Relaxed point defects in Ga3InTe4 (P3m1)

Each is one defect in a periodic cell, named by the atoms that it adds and removes. Nearby atoms may have rearranged, and its site needn't be the most stable one. Unless it was free, the lattice is the bulk crystal's, which may come from another functional.

One In vacancy (Ga21In6Te28, charge +1), relaxed in r2SCAN+rVV10:
55
Lattice="8.2437 7.1392 0 -2.0609 10.7089 0 0 0 17.2416" pbc="T T T"
Te 0.047 4.746 1.778
Te 4.169 4.733 1.791
Te 2.102 8.34 1.78
Te 6.246 8.324 1.785
Te 0.052 11.9 1.842
Te 4.157 11.915 1.781
Te 6.256 15.488 1.785
Ga 0.037 2.382 3.046
Ga 6.219 5.95 3.004
Ga 2.093 5.952 2.995
Ga 4.169 9.524 2.994
Ga 6.224 13.096 2.998
Ga 0.046 9.528 3.056
Ga 2.095 13.083 3.063
Ga 2.105 5.947 5.422
Ga 6.222 5.957 5.429
Ga 4.159 9.522 5.422
Ga 6.225 13.083 5.43
Ga -0.027 2.43 5.493
Ga 0.044 9.441 5.502
Ga 2.172 13.115 5.51
Te 0.06 4.8 6.71
Te 4.173 4.79 6.697
Te 2.152 8.306 6.701
Te 6.207 8.317 6.701
Te 0.04 11.893 6.722
Te 4.218 11.87 6.715
Te 6.2 15.447 6.698
Ga -0.021 11.896 9.68
Te -0.205 2.484 10.034
Te 0.007 9.306 9.988
Te 2.231 13.167 9.975
Te 6.11 5.947 10.128
Te 1.974 5.971 10.191
Te 4.109 9.5 10.225
Te 6.156 13.077 10.269
Ga 4.04 4.737 11.343
Ga 6.139 15.526 11.36
Ga 0.007 4.74 11.535
Ga 2.076 8.341 11.497
Ga 6.185 8.257 11.458
Ga 4.101 11.864 11.485
In 3.869 4.606 13.942
In 6.209 15.729 13.958
In 6.245 8.267 14.07
In 2.053 8.453 14.118
In 4.025 11.977 14.096
In -0.097 4.576 14.153
Te 1.579 12.68 15.34
Te 0.111 10.115 15.355
Te 6.171 13.291 15.449
Te 5.997 5.766 15.468
Te 1.963 5.961 15.53
Te 4.214 9.559 15.514
Te -0.031 2.24 15.63

One In vacancy (Ga21In6Te28, charge -1), relaxed in r2SCAN+rVV10:
55
Lattice="8.2437 7.1392 0 -2.0609 10.7089 0 0 0 17.2416" pbc="T T T"
Te 0.021 4.741 1.728
Te 4.149 4.739 1.739
Te 2.102 8.317 1.707
Te 6.231 8.325 1.718
Te 0.03 11.914 1.68
Te 4.132 11.897 1.744
Te 6.204 15.458 1.714
Ga 0.022 9.531 2.918
Ga 0.029 2.37 2.977
Ga 2.07 5.945 2.967
Ga 6.202 5.947 2.97
Ga 4.145 9.507 2.968
Ga 2.056 13.077 2.99
Ga 6.194 13.086 2.974
Ga 0.035 2.38 5.412
Ga 2.075 5.956 5.404
Ga 6.204 5.954 5.406
Ga 0.027 9.54 5.355
Ga 4.141 9.525 5.404
Ga 2.066 13.084 5.423
Ga 6.209 13.094 5.409
Te 2.079 8.342 6.636
Te 6.222 8.338 6.649
Te 6.24 15.487 6.628
Te 0.036 4.757 6.659
Te 4.151 4.762 6.653
Te 0.03 11.881 6.674
Te 4.158 11.903 6.654
Te 6.202 13.254 10.035
Te 6.221 6.023 10.095
Te 1.998 6.111 10.124
Te 4.07 9.579 10.086
Te 1.94 13.131 10.315
Te 0.088 2.434 10.431
Te -0.005 9.851 10.784
Ga 4.122 4.911 11.3
Ga 4.193 11.994 11.26
Ga -0.05 4.933 11.401
Ga 6.115 8.383 11.367
Ga 6.123 15.5 11.531
Ga 2.143 8.386 11.573
Ga 0.018 12.198 12.266
In 4.212 11.806 13.844
In 4.043 4.702 13.89
In -0.093 4.728 14.008
In 6.047 8.159 13.961
In 6.191 15.409 14.145
In 2.035 8.265 14.192
Te 1.637 12.668 14.507
Te 0.273 2.041 14.681
Te 2.024 5.777 15.542
Te 6.046 5.793 15.528
Te -0.035 9.523 15.512
Te 4.179 9.528 15.526
Te 6.077 12.971 15.572

One In vacancy (Ga21In6Te28, charge -3), loosely relaxed in r2SCAN+rVV10:
55
Lattice="8.2437 7.1392 0 -2.0609 10.7089 0 0 0 17.2416" pbc="T T T"
Te 0.069 4.722 1.683
Te 4.197 4.727 1.668
Te 2.131 8.315 1.691
Te 6.263 8.31 1.677
Te 0.066 11.877 1.681
Te 4.181 11.883 1.683
Te 6.269 15.456 1.678
Ga 2.122 5.924 2.93
Ga 6.241 5.928 2.932
Ga 0.059 9.51 2.949
Ga 4.189 9.504 2.934
Ga 2.107 13.07 2.942
Ga 6.239 13.072 2.93
Ga 0.058 2.352 2.95
Ga 0.06 2.355 5.393
Ga 2.121 5.928 5.373
Ga 6.243 5.926 5.377
Ga 0.062 9.509 5.391
Ga 4.187 9.504 5.375
Ga 2.109 13.066 5.386
Ga 6.236 13.076 5.374
Te 0.067 4.739 6.632
Te 4.193 4.734 6.641
Te 2.139 8.308 6.635
Te 6.254 8.307 6.641
Te 4.191 11.879 6.635
Te 6.265 15.452 6.645
Te 0.07 11.878 6.66
Te 6.129 13.113 10.107
Te -0.061 2.383 10.185
Te 2.001 5.933 10.161
Te 6.116 6.002 10.152
Te 4.001 9.555 10.169
Te 1.962 13.092 10.223
Te -0.093 9.602 10.254
Ga -0.082 4.724 11.345
Ga 1.923 8.341 11.35
Ga 6.141 8.405 11.348
Ga 4.045 11.982 11.347
Ga 6.156 15.483 11.345
Ga 4.103 4.723 11.365
Ga -0.056 11.953 13.235
In -0.076 4.745 13.97
In 4.054 4.747 13.98
In 1.974 8.361 13.961
In 6.155 8.354 13.962
In 4.055 11.966 13.967
In 6.135 15.48 13.966
Te 0.054 2.323 15.32
Te -0.081 9.721 15.254
Te 1.862 13.015 15.305
Te 4.069 9.549 15.439
Te 1.979 5.98 15.471
Te 6.102 5.96 15.474
Te 6.123 13.11 15.504

One In vacancy (Ga21In6Te28, charge -2, atomic moments summing to 0.6 μB), loosely relaxed in r2SCAN+rVV10:
55
Lattice="8.2437 7.1392 0 -2.0609 10.7089 0 0 0 17.2416" pbc="T T T"
Te 0.067 4.721 1.697
Te 4.193 4.729 1.69
Te 2.126 8.315 1.699
Te 6.262 8.314 1.689
Te 0.067 11.88 1.668
Te 4.179 11.887 1.696
Te 6.267 15.457 1.689
Ga 2.117 5.927 2.938
Ga 6.243 5.931 2.938
Ga 0.057 9.519 2.95
Ga 4.183 9.506 2.94
Ga 2.1 13.065 2.949
Ga 6.237 13.073 2.938
Ga 0.064 2.348 2.957
Ga 0.065 2.351 5.397
Ga 2.119 5.93 5.377
Ga 6.239 5.933 5.38
Ga 0.058 9.52 5.388
Ga 4.182 9.504 5.38
Ga 2.098 13.061 5.387
Ga 6.236 13.075 5.378
Te 0.068 4.737 6.629
Te 4.191 4.731 6.634
Te 2.128 8.31 6.63
Te 6.254 8.311 6.641
Te 4.185 11.883 6.63
Te 6.26 15.456 6.634
Te 0.068 11.877 6.679
Te 6.117 13.124 10.034
Te 1.991 5.952 10.109
Te 6.114 5.985 10.107
Te 4.01 9.569 10.109
Te -0.004 2.359 10.374
Te -0.093 9.699 10.498
Te 1.871 13.035 10.484
Ga -0.101 4.794 11.333
Ga 6.087 8.378 11.334
Ga 4.106 11.96 11.345
Ga 6.115 15.447 11.35
Ga 4.089 4.792 11.364
Ga 1.985 8.323 11.355
Ga -0.019 11.886 13.155
In 6.072 8.309 13.941
In -0.088 4.844 13.951
In 4.051 4.832 13.972
In 2.065 8.32 13.964
In 4.153 11.923 13.951
In 6.074 15.423 13.966
Te 0.106 2.294 15.06
Te -0.072 9.734 15.08
Te 1.842 12.984 15.085
Te 1.972 5.975 15.521
Te 6.109 5.954 15.518
Te 4.086 9.562 15.505
Te 6.126 13.104 15.575

One Ga vacancy (Ga20In7Te28, charge +1), relaxed in r2SCAN+rVV10:
55
Lattice="8.2437 7.1392 0 -2.0609 10.7089 0 0 0 17.2416" pbc="T T T"
Te 0.105 4.875 1.544
Te 2.334 8.39 1.646
Te 4.248 11.904 1.649
Te 6.262 15.616 1.65
Te 4.326 4.926 1.669
Te 0.085 12.018 1.656
Te 6.824 8.744 2.59
Ga 0.196 9.64 2.706
Ga 2.147 13.155 2.729
Ga 6.314 13.164 2.73
Ga 2.113 5.981 2.753
Ga 6.35 6.069 3.031
Ga 4.279 9.608 3.022
Ga -0.382 2.178 5.058
Ga 2.009 5.909 5.19
Ga -0.025 9.459 5.155
Ga 1.996 13.097 5.17
Ga 6.086 13.102 5.175
Ga 4.016 9.495 5.446
Ga 6.097 5.907 5.454
Te -0.11 4.585 6.236
Te -0.189 11.91 6.214
Te 4.011 4.684 6.534
Te 1.942 8.252 6.535
Te 4.046 11.95 6.512
Te 6.212 15.425 6.493
Te 6.062 8.27 6.721
Te -0.023 2.349 10.254
Te 2.011 5.908 10.255
Te 6.142 5.904 10.265
Te -0.039 9.495 10.267
Te 4.076 9.492 10.275
Te 6.155 13.05 10.261
Te 2.013 13.054 10.261
Ga -0.023 4.715 11.526
Ga 4.085 4.721 11.512
Ga 2.029 8.282 11.509
Ga 6.168 8.291 11.485
Ga -0.024 11.863 11.529
Ga 4.096 11.875 11.512
Ga 6.164 15.425 11.51
In -0.022 4.72 14.141
In 4.099 4.735 14.127
In 2.039 8.302 14.127
In 6.176 8.306 14.091
In -0.031 11.883 14.14
In 4.091 11.892 14.124
In 6.163 15.458 14.123
Te -0.051 2.339 15.635
Te 2.029 5.927 15.627
Te 6.154 5.944 15.604
Te -0.026 9.497 15.62
Te 4.11 9.497 15.59
Te 2.026 13.071 15.626
Te 6.148 13.072 15.611

One Ga vacancy (Ga20In7Te28, charge -1), loosely relaxed in r2SCAN+rVV10:
55
Lattice="8.2437 7.1392 0 -2.0609 10.7089 0 0 0 17.2416" pbc="T T T"
Te 0.028 11.9 1.703
Te 0.026 4.742 1.76
Te 4.148 4.752 1.752
Te 2.081 8.337 1.754
Te 6.221 8.333 1.751
Te 4.134 11.904 1.756
Te 6.221 15.475 1.753
Ga 0.032 2.365 2.998
Ga 2.073 5.952 2.993
Ga 6.199 5.951 2.992
Ga 0.016 9.546 2.993
Ga 4.138 9.522 2.993
Ga 2.053 13.083 2.995
Ga 6.194 13.091 2.992
Ga 0.029 2.369 5.432
Ga 2.07 5.952 5.428
Ga 6.198 5.951 5.429
Ga 0.015 9.54 5.427
Ga 4.136 9.522 5.429
Ga 2.058 13.079 5.429
Ga 6.195 13.094 5.427
Te 0.023 4.75 6.672
Te 4.147 4.75 6.669
Te 2.082 8.333 6.674
Te 6.215 8.33 6.677
Te 0.028 11.894 6.714
Te 4.143 11.902 6.672
Te 6.218 15.475 6.673
Te 2.034 5.951 10.143
Te 4.073 9.548 10.132
Te 6.142 13.097 10.073
Te 6.147 5.95 10.155
Te 0.071 2.327 10.539
Te -0.047 9.659 10.597
Te 1.918 13.007 10.603
Ga -0.057 4.836 11.407
Ga 2.094 8.288 11.447
Ga 6.092 8.327 11.412
Ga 4.193 11.893 11.439
Ga 6.111 15.394 11.444
Ga 4.11 4.825 11.461
In 0.001 11.884 12.823
In -0.046 4.875 14.021
In 6.08 8.271 14.016
In 4.23 11.882 14.039
In 4.103 4.83 14.07
In 2.142 8.283 14.057
In 6.104 15.378 14.06
Te 0.177 2.267 14.981
Te -0.02 9.766 15.021
Te 1.855 12.925 15.033
Te 6.16 5.937 15.608
Te 2.018 5.951 15.613
Te 4.14 9.54 15.602
Te 6.171 13.077 15.672

One Ga vacancy (Ga20In7Te28, charge -3), loosely relaxed in r2SCAN+rVV10:
55
Lattice="8.2437 7.1392 0 -2.0609 10.7089 0 0 0 17.2416" pbc="T T T"
Te 0.033 4.735 1.728
Te 4.167 4.741 1.717
Te 2.111 8.318 1.734
Te 6.232 8.322 1.725
Te 0.04 11.887 1.737
Te 4.153 11.894 1.735
Te 6.245 15.467 1.726
Ga 0.028 2.366 2.99
Ga 2.089 5.93 2.983
Ga 6.213 5.939 2.984
Ga 0.04 9.513 2.993
Ga 4.159 9.513 2.986
Ga 2.08 13.085 2.991
Ga 6.209 13.084 2.984
Ga 0.03 2.366 5.431
Ga 2.088 5.928 5.429
Ga 6.212 5.936 5.43
Ga 0.041 9.509 5.435
Ga 4.159 9.508 5.428
Ga 2.081 13.075 5.434
Ga 6.209 13.082 5.429
Te 0.032 4.738 6.69
Te 4.164 4.739 6.695
Te 2.115 8.312 6.688
Te 6.234 8.319 6.692
Te 0.038 11.883 6.695
Te 4.16 11.885 6.686
Te 6.239 15.461 6.694
Te -0.064 2.402 10.191
Te 2.037 5.927 10.224
Te 6.156 5.991 10.216
Te 4.03 9.534 10.23
Te 6.165 13.102 10.182
Te -0.058 9.556 10.258
Te 2.004 13.082 10.27
Ga -0.039 4.715 11.422
Ga 4.136 4.718 11.425
Ga 1.953 8.331 11.421
Ga 6.178 8.395 11.413
Ga 4.085 11.96 11.413
Ga 6.193 15.476 11.419
In -0.061 11.943 12.967
In -0.041 4.712 14.048
In 4.098 4.729 14.036
In 1.983 8.356 14.032
In 6.202 8.361 14.033
In 4.081 11.963 14.033
In 6.185 15.483 14.04
Te -0.048 9.685 15.371
Te 1.891 13.013 15.366
Te 0.048 2.331 15.457
Te 2.019 5.964 15.514
Te 6.137 5.956 15.522
Te 4.088 9.538 15.484
Te 6.157 13.105 15.55

One Ga vacancy (Ga20In7Te28, charge -2, atomic moments summing to 0.6 μB), loosely relaxed in r2SCAN+rVV10:
55
Lattice="8.2437 7.1392 0 -2.0609 10.7089 0 0 0 17.2416" pbc="T T T"
Te 0.02 4.742 1.746
Te 4.155 4.75 1.739
Te 2.092 8.331 1.75
Te 6.225 8.333 1.743
Te 0.029 11.897 1.715
Te 6.235 15.477 1.747
Te 4.133 11.905 1.754
Ga 0.028 2.368 2.997
Ga 2.074 5.941 2.992
Ga 6.205 5.95 2.993
Ga 0.03 9.538 2.998
Ga 4.146 9.521 2.994
Ga 2.056 13.09 2.997
Ga 6.194 13.092 2.992
Ga 0.025 2.368 5.436
Ga 2.072 5.946 5.436
Ga 6.202 5.952 5.438
Ga 0.034 9.531 5.436
Ga 4.146 9.516 5.433
Ga 2.062 13.083 5.436
Ga 6.196 13.093 5.433
Te 0.02 4.745 6.685
Te 4.151 4.75 6.688
Te 2.098 8.33 6.692
Te 6.223 8.333 6.697
Te 0.028 11.894 6.714
Te 4.144 11.898 6.681
Te 6.231 15.477 6.685
Te 6.162 13.094 10.09
Te 2.043 5.931 10.169
Te 6.159 5.971 10.17
Te 4.051 9.54 10.161
Te 0.023 2.352 10.426
Te -0.052 9.601 10.472
Te 1.972 13.04 10.465
Ga -0.053 4.801 11.412
Ga 4.135 4.784 11.442
Ga 2.045 8.29 11.437
Ga 6.112 8.353 11.414
Ga 4.169 11.92 11.417
Ga 6.136 15.408 11.427
In -0.012 11.9 12.848
In -0.051 4.828 14.03
In 2.085 8.294 14.045
In 6.113 8.305 14.023
In 4.187 11.909 14.027
In 6.112 15.393 14.043
In 4.108 4.803 14.05
Te 0.127 2.296 15.145
Te -0.047 9.714 15.124
Te 1.888 12.969 15.147
Te 2.022 5.947 15.584
Te 6.154 5.946 15.582
Te 4.11 9.541 15.563
Te 6.163 13.082 15.643

One Te vacancy (Ga21In7Te27, charge +2), relaxed in r2SCAN+rVV10:
55
Lattice="8.2437 7.1392 0 -2.0609 10.7089 0 0 0 17.2416" pbc="T T T"
Te 0.073 4.747 1.634
Te 2.08 8.323 1.647
Te 6.221 15.505 1.646
Te 4.179 4.769 1.652
Te 6.183 8.314 1.651
Te 4.152 11.897 1.651
Ga 6.228 13.095 2.925
Ga 2.105 5.91 2.977
Ga 6.228 5.973 2.983
Ga 4.096 9.525 2.977
Ga -0.413 2.614 3.1
Ga 0.03 9.04 3.112
Ga 2.497 13.333 3.106
Ga 2.09 5.95 5.419
Ga 6.201 5.955 5.425
Ga 4.135 9.522 5.418
Ga 6.213 13.093 5.387
Ga -0.017 2.404 5.501
Ga 0.016 9.472 5.512
Ga 2.112 13.099 5.503
Te 0.028 11.893 6.602
Te 0.032 4.789 6.675
Te 4.156 4.769 6.684
Te 2.119 8.312 6.688
Te 6.192 8.321 6.687
Te 4.191 11.892 6.671
Te 6.186 15.442 6.684
Te -0.03 2.391 10.136
Te 2.028 5.954 10.14
Te -0.032 9.524 10.139
Te 4.09 9.524 10.141
Te 2.034 13.095 10.141
Te 6.157 13.094 10.138
Te 6.152 5.958 10.151
Ga -0.017 4.765 11.392
Ga 4.103 4.765 11.391
Ga 2.044 8.328 11.389
Ga 6.167 8.338 11.39
Ga -0.019 11.902 11.377
Ga 4.111 11.9 11.386
Ga 6.166 15.468 11.389
In -0.02 4.762 14.001
In 4.101 4.752 14.002
In 2.034 8.339 14
In 6.167 8.339 14
In -0.024 11.902 13.98
In 4.089 11.907 13.995
In 6.164 15.479 13.997
Te -0.018 2.379 15.492
Te 2.036 5.956 15.492
Te 6.154 5.956 15.488
Te -0.032 9.537 15.492
Te 4.091 9.527 15.486
Te 2.016 13.083 15.496
Te 6.15 13.095 15.48

One Te vacancy (Ga21In7Te27, charge -2), relaxed in r2SCAN+rVV10:
55
Lattice="8.2437 7.1392 0 -2.0609 10.7089 0 0 0 17.2416" pbc="T T T"
Te 0.013 4.735 1.745
Te 4.148 4.751 1.705
Te 2.092 8.309 1.714
Te 6.221 8.321 1.724
Te 0.009 11.891 1.742
Te 4.127 11.886 1.707
Te 6.206 15.456 1.728
Ga 0.002 2.368 3.008
Ga 2.079 5.937 2.976
Ga 6.191 5.94 2.973
Ga 0.017 9.499 2.974
Ga 4.135 9.512 2.964
Ga 2.07 13.09 2.974
Ga 6.17 13.075 2.97
Ga 0.004 2.367 5.441
Ga 2.086 5.935 5.416
Ga 6.192 5.943 5.414
Ga 0.02 9.502 5.411
Ga 4.139 9.514 5.404
Ga 2.087 13.078 5.416
Ga 6.189 13.075 5.409
Te 4.157 4.743 6.674
Te 0.026 4.758 6.661
Te 2.096 8.322 6.662
Te 6.198 8.317 6.675
Te 0.033 11.883 6.656
Te 4.159 11.877 6.673
Te 6.21 15.455 6.655
Te 0.038 2.453 10.007
Te 2.101 5.977 10.092
Te 0.009 9.517 10.117
Te 2.138 13.153 10.108
Te 6.224 6.042 10.202
Te 6.143 13.126 10.158
Te 4.142 9.548 10.256
Ga 0.017 4.797 11.426
Ga 4.159 4.813 11.375
Ga 2.056 8.319 11.382
Ga 0.034 11.97 11.403
Ga 6.223 15.497 11.416
Ga 6.345 8.432 11.48
Ga 4.121 11.95 11.463
In -0.392 4.332 14.035
In 4.123 4.842 13.994
In 2.011 8.195 13.991
In 6.861 8.74 14.047
In -0.548 11.891 14.029
In 6.198 15.464 14.044
In 3.934 11.85 14.088
Te 4.209 9.36 15.35
Te 1.806 5.728 15.356
Te 6.219 6.142 15.4
Te 1.769 13.113 15.373
Te 0.047 9.482 15.525
Te 6.008 13.104 15.537

One Te vacancy (Ga21In7Te27, charge -1, atomic moments summing to 0.6 μB), relaxed in r2SCAN+rVV10:
55
Lattice="8.2437 7.1392 0 -2.0609 10.7089 0 0 0 17.2416" pbc="T T T"
Te 0.022 4.734 1.734
Te 4.156 4.754 1.71
Te 2.095 8.312 1.713
Te 6.226 8.326 1.729
Te 0.017 11.89 1.727
Te 4.135 11.885 1.709
Te 6.21 15.453 1.719
Ga 0.015 2.368 2.995
Ga 2.08 5.938 2.963
Ga 6.203 5.942 2.966
Ga 0.018 9.502 2.961
Ga 4.137 9.513 2.963
Ga 2.072 13.086 2.963
Ga 6.182 13.074 2.964
Ga 0.017 2.371 5.425
Ga 2.083 5.943 5.4
Ga 6.2 5.943 5.402
Ga 0.024 9.505 5.397
Ga 4.142 9.517 5.401
Ga 2.085 13.078 5.4
Ga 6.194 13.079 5.4
Te 4.155 4.746 6.646
Te 0.031 4.761 6.644
Te 2.099 8.32 6.648
Te 0.04 11.881 6.644
Te 6.216 15.458 6.643
Te 6.207 8.317 6.655
Te 4.155 11.887 6.659
Te 0.005 2.417 9.997
Te 2.049 5.96 10.137
Te 6.202 6.006 10.196
Te -0.009 9.533 10.159
Te 4.123 9.529 10.236
Te 2.072 13.133 10.184
Te 6.135 13.097 10.178
Ga -0.01 4.73 11.403
Ga 4.136 4.817 11.407
Ga 2.047 8.319 11.399
Ga -0.04 11.963 11.418
Ga 6.201 15.473 11.418
Ga 6.299 8.401 11.457
Ga 4.1 11.918 11.468
In -0.267 4.324 14.017
In 4.131 4.889 14.019
In 2.016 8.234 14.006
In 6.764 8.71 14.044
In 6.22 15.425 14.036
In 3.946 11.856 14.087
In -0.493 12.027 14.056
Te 1.821 5.765 15.403
Te 6.266 6.14 15.406
Te 4.222 9.374 15.389
Te 1.824 13.157 15.417
Te 0.019 9.566 15.49
Te 6.082 13.032 15.515

One interstitial In atom (Ga21In8Te28, charge +1), relaxed in r2SCAN+rVV10:
57
Lattice="8.2437 7.1392 0 -2.0609 10.7089 0 0 0 17.2416" pbc="T T T"
Te 0.039 4.736 1.78
Te 4.143 4.765 1.761
Te 2.07 8.308 1.765
Te 4.149 11.897 1.786
Te 6.155 8.351 1.892
Te 0.083 11.909 1.901
Te 6.201 15.393 1.896
Ga 2.075 5.936 3.035
Ga 0.021 2.403 3.076
Ga 6.157 5.924 3.066
Ga 0.04 9.481 3.065
Ga 4.029 9.552 3.07
Ga 6.209 12.978 3.086
Ga 2.167 13.15 3.079
Ga 0.014 2.393 5.499
Ga 2.072 5.949 5.472
Ga 6.185 5.947 5.492
Ga 0.024 9.505 5.49
Ga 4.105 9.537 5.497
Ga 2.098 13.104 5.504
Ga 6.201 13.065 5.514
Te 0.04 4.756 6.739
Te 4.142 4.765 6.727
Te 2.082 8.315 6.731
Te 6.198 8.336 6.698
Te 0.035 11.891 6.694
Te 6.206 15.463 6.705
Te 4.148 11.894 6.75
Te 2.035 5.958 10.033
Te -0.023 2.384 10.117
Te 6.145 5.961 10.122
Te -0.019 9.518 10.126
Te 4.109 9.553 10.064
Te 2.043 13.071 10.072
Te 6.127 13.098 10.07
Ga 4.076 4.737 11.285
Ga -0.02 4.795 11.276
Ga 2.093 8.315 11.288
Ga 6.146 8.351 11.33
Ga 0.005 11.909 11.338
Ga 6.163 15.455 11.327
Ga 4.105 11.902 11.362
In 3.973 4.681 13.881
In -0.043 4.935 13.87
In 2.213 8.279 13.885
In 6.13 8.386 13.926
In 0.024 11.933 13.935
In 6.144 15.45 13.92
In 4.087 11.912 13.98
Te -0.022 2.5 15.329
Te 6.067 5.939 15.328
Te 0.058 9.476 15.318
Te 2.027 5.957 15.457
Te 4.112 9.542 15.508
Te 2.032 13.102 15.5
Te 6.139 13.118 15.473
In -2.054 10.713 17.162

One interstitial In atom (Ga21In8Te28, charge +3), relaxed in r2SCAN+rVV10:
57
Lattice="8.2437 7.1392 0 -2.0609 10.7089 0 0 0 17.2416" pbc="T T T"
Te 0.05 4.738 1.744
Te 4.161 4.795 1.75
Te 2.043 8.331 1.733
Te 4.155 11.903 1.762
Te 6.239 8.325 1.947
Te 0.004 11.885 1.916
Te 6.204 15.509 1.931
Ga 2.069 5.958 3.012
Ga 4.023 9.549 3.023
Ga 6.227 12.991 3.026
Ga 2.154 13.164 3.021
Ga 0.031 2.464 3.134
Ga 6.135 5.928 3.138
Ga 0.072 9.496 3.135
Ga 2.064 5.959 5.446
Ga 4.141 9.49 5.473
Ga 2.038 13.085 5.473
Ga 6.215 13.125 5.478
Ga 0.034 2.404 5.551
Ga 6.183 5.947 5.556
Ga 0.039 9.516 5.553
Te 4.149 11.901 6.629
Te 4.112 4.745 6.695
Te 0.028 4.792 6.714
Te 2.112 8.307 6.722
Te 6.213 8.343 6.714
Te 0.035 11.898 6.741
Te 6.213 15.468 6.726
Te -0.036 2.394 10.1
Te 2.019 5.949 10.118
Te 6.138 5.961 10.081
Te -0.031 9.511 10.1
Te 4.075 9.557 10.074
Te 2.067 13.115 10.09
Te 6.138 13.063 10.082
Ga -0.04 4.759 11.329
Ga 4.113 4.773 11.328
Ga 2.056 8.346 11.312
Ga 6.136 8.34 11.278
Ga 0.008 11.914 11.253
Ga 6.146 15.447 11.267
Ga 4.107 11.899 11.373
In 0.049 11.936 13.84
In 3.995 4.678 13.948
In 2.201 8.261 13.93
In 6.09 8.361 13.868
In 6.126 15.381 13.853
In -0.041 4.912 13.95
In 4.101 11.892 13.988
Te -0.021 2.365 15.318
Te -0.03 9.505 15.272
Te 6.161 5.957 15.356
Te 2.036 5.948 15.512
Te 4.123 9.519 15.522
Te 2.018 13.065 15.501
Te 6.136 13.11 15.515
In -2.027 10.701 17.153

One interstitial In atom (Ga21In8Te28, charge -1), loosely relaxed in r2SCAN+rVV10:
57
Lattice="8.2437 7.1392 0 -2.0609 10.7089 0 0 0 17.2416" pbc="T T T"
Te 0.02 4.726 1.735
Te 2.066 8.293 1.745
Te 6.206 8.291 1.736
Te 0.011 11.857 1.737
Te 4.135 11.864 1.742
Te 6.197 15.442 1.733
Te 4.137 4.74 1.752
Ga 0.004 2.35 2.98
Ga 2.058 5.922 2.989
Ga 6.193 5.921 2.991
Ga -0.004 9.488 2.987
Ga 4.129 9.48 2.976
Ga 2.057 13.063 2.978
Ga 6.19 13.062 2.974
Ga 0.001 2.349 5.412
Ga 2.054 5.934 5.42
Ga 6.197 5.93 5.423
Ga 0.002 9.5 5.42
Ga 4.145 9.505 5.41
Ga 2.066 13.061 5.412
Ga 6.185 13.064 5.41
Te 4.135 4.738 6.642
Te 2.093 8.323 6.645
Te 0.007 4.723 6.654
Te 6.204 8.306 6.673
Te 0.014 11.877 6.658
Te 4.141 11.879 6.663
Te 6.206 15.434 6.669
Te 1.794 6.201 9.926
Te 6.109 5.862 10.047
Te 1.756 13.274 10.042
Te -0.03 9.69 10.119
Te -0.164 2.425 10.21
Te 4.056 9.625 10.21
Te 6.119 13.14 10.204
Ga 3.795 5 11.227
Ga 6.024 8.189 11.299
Ga 0.009 4.856 11.395
Ga 1.998 8.453 11.373
Ga -0.1 12.019 11.409
Ga 6.208 15.574 11.368
In 3.809 13.602 12.09
Ga 5.533 10.965 12.229
In 4.084 4.755 13.884
In 6.042 8.354 13.936
In -0.156 4.754 14.006
In 1.945 8.3 13.988
In -0.077 11.924 14.016
In 6.012 15.446 13.985
In 3.894 11.802 14.314
Te -0.142 2.358 15.466
Te 1.964 5.915 15.453
Te 6.059 5.975 15.485
Te -0.119 9.517 15.457
Te 3.984 9.369 15.637
Te 6.095 13.122 15.586
Te 1.836 13.193 15.638

One interstitial In atom (Ga21In8Te28, charge -3), relaxed in r2SCAN+rVV10:
57
Lattice="8.2437 7.1392 0 -2.0609 10.7089 0 0 0 17.2416" pbc="T T T"
In 2.023 3.112 0.018
Te 2.168 8.155 1.74
Te 4.05 11.691 1.712
Te 6.194 15.3 1.729
Te 4.284 4.612 1.787
Te -0.018 4.663 1.822
Te 6.251 8.243 1.804
Te 0.042 11.589 2.161
Ga 2.144 5.811 2.97
Ga 6.333 5.85 3.033
Ga 4.121 9.362 3.034
Ga 6.028 12.964 2.971
Ga 0.049 2.276 3.073
Ga 2.1 12.965 3.052
Ga 0.037 7.782 3.614
Ga 0.052 9.672 5.217
Ga 1.982 6.03 5.394
Ga 6.265 13.163 5.392
Ga 0.044 2.407 5.494
Ga 6.239 5.91 5.459
Ga 4.157 9.496 5.469
Ga 2.133 13.119 5.467
Te 4.139 4.791 6.647
Te 0.014 4.784 6.705
Te 2.127 8.338 6.717
Te 6.257 8.288 6.675
Te 4.192 11.911 6.662
Te 0.077 11.953 6.709
Te 6.223 15.474 6.7
Te 4.461 9.736 9.708
Te -0.179 9.668 9.931
Te 2.082 6.154 10.095
Te 0.028 2.518 10.188
Te 6.146 5.965 10.172
Te 2.06 13.158 10.203
Te 6.275 13.276 10.176
Ga 6.149 8.412 11.232
Ga 2.184 8.883 11.232
Ga 4.242 11.904 11.195
Ga -0.008 11.903 11.322
Ga 4.024 4.906 11.377
Ga 0.12 4.963 11.394
Ga 6.269 15.608 11.442
In 1.391 8.059 13.715
In 5.89 8.289 13.812
In 4.185 11.681 13.776
In -0.065 11.699 13.927
In 3.967 4.85 13.986
In 0.055 4.867 13.997
In 6.239 15.511 14.062
Te -0.187 2.323 15.233
Te 3.749 9.348 15.22
Te 2.104 13.024 15.2
Te 6.103 5.973 15.408
Te 6.079 13.013 15.408
Te 2.016 5.924 15.715
Te -0.132 9.597 15.774
